Relaxed surfaces of LiMgSn2Ta3WO16 (P-421m)

Miller indices refer to the conventional cell with roughly a = 4.7 Å, c = 24.9 Å. A slab's termination, or an adsorbate's site, needn't be the most stable one. Unless it was free, the lattice is the bulk crystal's, which may come from another functional.

A (001) slab (4 Li, 4 Mg, 64 O, 8 Sn, 12 Ta and 4 W atoms), relaxed in r2SCAN with the first 54 atoms held:
96
Lattice="4.7163 0 0 0 4.7163 0 0 0 63.262" pbc="T T F"
Ta 0 2.358 18.442
O 3.311 0.953 18.496
O 1.405 3.763 18.496
Ta 2.358 0 19.92
O 0.953 1.405 19.865
O 3.763 3.311 19.865
O 3.253 0.895 21.476
Mg 0 2.358 21.519
O 1.463 3.821 21.476
Ta 2.358 0 22.981
O 0.969 1.389 23.062
O 3.747 3.327 23.062
O 3.263 0.905 24.577
Sn 0 2.358 24.574
O 1.453 3.811 24.577
Sn 2.358 0 26.212
O 0.898 1.46 26.216
O 3.818 3.256 26.216
O 3.304 0.946 27.763
Ta 0 2.358 27.848
O 1.413 3.771 27.763
O 1.017 1.341 29.104
O 3.699 3.375 29.104
W 2.358 0 29.511
O 3.3 0.942 30.642
O 1.416 3.775 30.642
Li 0 2.358 30.911
Li 2.358 0 32.351
O 0.942 1.416 32.62
O 3.775 3.3 32.62
W 0 2.358 33.751
O 3.375 1.017 34.158
O 1.341 3.699 34.158
Ta 2.358 0 35.414
O 0.946 1.413 35.499
O 3.771 3.304 35.499
O 3.256 0.898 37.046
Sn 0 2.358 37.05
O 1.46 3.818 37.046
Sn 2.358 0 38.688
O 0.905 1.453 38.685
O 3.811 3.263 38.685
O 3.327 0.969 40.2
O 1.389 3.747 40.2
Ta 0 2.358 40.281
Mg 2.358 0 41.743
O 0.895 1.463 41.786
O 3.821 3.253 41.786
Ta 0 2.358 43.342
O 3.311 0.953 43.397
O 1.405 3.763 43.397
Ta 2.358 0 44.82
O 0.953 1.405 44.766
O 3.763 3.311 44.766
Li 2.358 0 7.702
O 0.963 1.396 7.736
O 3.754 3.321 7.736
W 0 2.358 8.821
O 3.369 1.01 9.249
O 1.348 3.706 9.249
Ta 2.358 0 10.529
O 0.945 1.413 10.597
O 3.771 3.304 10.597
Sn 0 2.358 12.143
O 3.256 0.898 12.15
O 1.46 3.818 12.15
Sn 2.358 0 13.793
O 0.905 1.453 13.784
O 3.811 3.263 13.784
O 3.327 0.969 15.302
O 1.389 3.747 15.302
Ta 0 2.358 15.378
Mg 2.358 0 16.845
O 0.895 1.463 16.884
O 3.821 3.253 16.884
O 3.253 0.895 46.378
Mg 0 2.358 46.417
O 1.463 3.821 46.378
Ta 2.358 0 47.884
O 0.969 1.389 47.96
O 3.747 3.327 47.96
O 3.263 0.905 49.478
Sn 0 2.358 49.469
O 1.453 3.811 49.478
Sn 2.358 0 51.119
O 0.898 1.46 51.112
O 3.818 3.256 51.112
O 3.304 0.945 52.665
Ta 0 2.358 52.733
O 1.413 3.771 52.665
O 1.01 1.348 54.013
O 3.706 3.369 54.013
W 2.358 0 54.441
O 3.321 0.963 55.526
O 1.396 3.754 55.526
Li 0 2.358 55.561
